Relaxed crystal structures

BaCoF4 (Cmc21), relaxed in PBE:
{"group": "Cmc2_1", "cell": {"a": 4.224, "b": 14.902, "c": 5.925}, "sites": [["Ba", "4a", 0.5, 0.3518, 0.455], ["Co", "4a", 0, 0.4137, 0.0015], ["F", "4a", 0, 0.3377, 0.722], ["F", "4a", 0, 0.3004, 0.1938], ["F", "4a", 0, 0.4701, 0.3242], ["F", "4a", 0.5, 0.4209, 0.0132]]}

LiMnF3 (R3c), relaxed in PBE:
{"group": "R3c", "cell": {"a": 5.275, "c": 14.363}, "sites": [["Mn", "6a", 0, 0, 0], ["Li", "6a", 0, 0, 0.2881], ["F", "18b", 0.0197, 0.3647, 0.0659]]}

Li2MnF4 (R3m), relaxed in PBE:
{"group": "R3m", "cell": {"a": 6.051, "c": 15.017}, "sites": [["Mn", "3a", 0, 0, 0], ["Mn", "3a", 0, 0, 0.374], ["Li", "3a", 0, 0, 0.6312], ["Li", "9b", 0.4928, 0.5072, 0.5032], ["F", "3a", 0, 0, 0.2423], ["F", "3a", 0, 0, 0.7614], ["F", "9b", 0.1558, 0.8442, 0.0922], ["F", "9b", 0.84, 0.16, 0.9178]]}

Li2MnF4 (Pc), relaxed in PBE:
{"group": "Pn", "cell": {"a": 6.735, "b": 5.633, "c": 5.274, "beta": 90.03}, "sites": [["Mn", "2a", 0, 0.832, 0], ["Li", "2a", 0.4935, 0.8201, 0.0023], ["Li", "2a", 0.2454, 0.324, 0.0019], ["F", "2a", 0.9546, 0.8647, 0.3758], ["F", "2a", 0.533, 0.8406, 0.354], ["F", "2a", 0.2383, 0.2687, 0.3529], ["F", "2a", 0.7522, 0.3493, 0.4437]]}

Li3MnF5 (Cc), relaxed in PBE:
{"group": "Cc", "cell": {"a": 10.022, "b": 5.373, "c": 8.355, "beta": 111.71}, "sites": [["Mn", "4a", 0, 0.0725, 0], ["Li", "4a", 0.1139, 0.4292, 0.3129], ["Li", "4a", 0.3532, 0.8286, 0.6009], ["Li", "4a", 0.2577, 0.2003, 0.7007], ["F", "4a", 0.9174, 0.3317, 0.1279], ["F", "4a", 0.0128, 0.7773, 0.2841], ["F", "4a", 0.1004, 0.2723, 0.5034], ["F", "4a", 0.2036, 0.8442, 0.6867], ["F", "4a", 0.3024, 0.379, 0.9049]]}

Li3MnF5 (P21), relaxed in PBE:
{"group": "P2_1", "cell": {"a": 8.251, "b": 5.111, "c": 5.424, "beta": 110.07}, "sites": [["Mn", "2a", 0.9248, 0, 0.7159], ["Li", "2a", 0.3204, 0.8488, 0.2019], ["Li", "2a", 0.5203, 0.809, 0.8317], ["Li", "2a", 0.2917, 0.1097, 0.5864], ["F", "2a", 0.9008, 0.2554, 0.0041], ["F", "2a", 0.0892, 0.2393, 0.5938], ["F", "2a", 0.2926, 0.2208, 0.2602], ["F", "2a", 0.4962, 0.1736, 0.8601], ["F", "2a", 0.6903, 0.2468, 0.4692]]}

LiMnF3 (Pna21), relaxed in PBE:
{"group": "Pna2_1", "cell": {"a": 5.279, "b": 9.752, "c": 5.12}, "sites": [["Mn", "4a", 0.0184, 0.1443, 0.99], ["Li", "4a", 0.8751, 0.6548, 0.9305], ["F", "4a", 0.3221, 0.1989, 0.2508], ["F", "4a", 0.34, 0.4807, 0.2825], ["F", "4a", 0.8147, 0.6863, 0.2809]]}

LiMnF3 (Pnna), relaxed in PBE:
{"group": "Pnna", "cell": {"a": 5.357, "b": 5.016, "c": 8.886}, "sites": [["Li", "4c", 0.25, 0, 0.2006], ["Mn", "4c", 0.25, 0, 0.5962], ["F", "4d", 0.5545, 0.25, 0.25], ["F", "8e", 0.09, 0.2168, 0.4073]]}

LiCrF4 (P21/c), relaxed in PBE:
{"group": "P2_1/c", "cell": {"a": 5.642, "b": 4.683, "c": 5.526, "beta": 113.94}, "sites": [["Li", "2a", 0, 0, 0], ["Cr", "2d", 0.5, 0, 0.5], ["F", "4e", 0.1743, 0.1839, 0.3601], ["F", "4e", 0.3624, 0.7175, 0.6695]]}
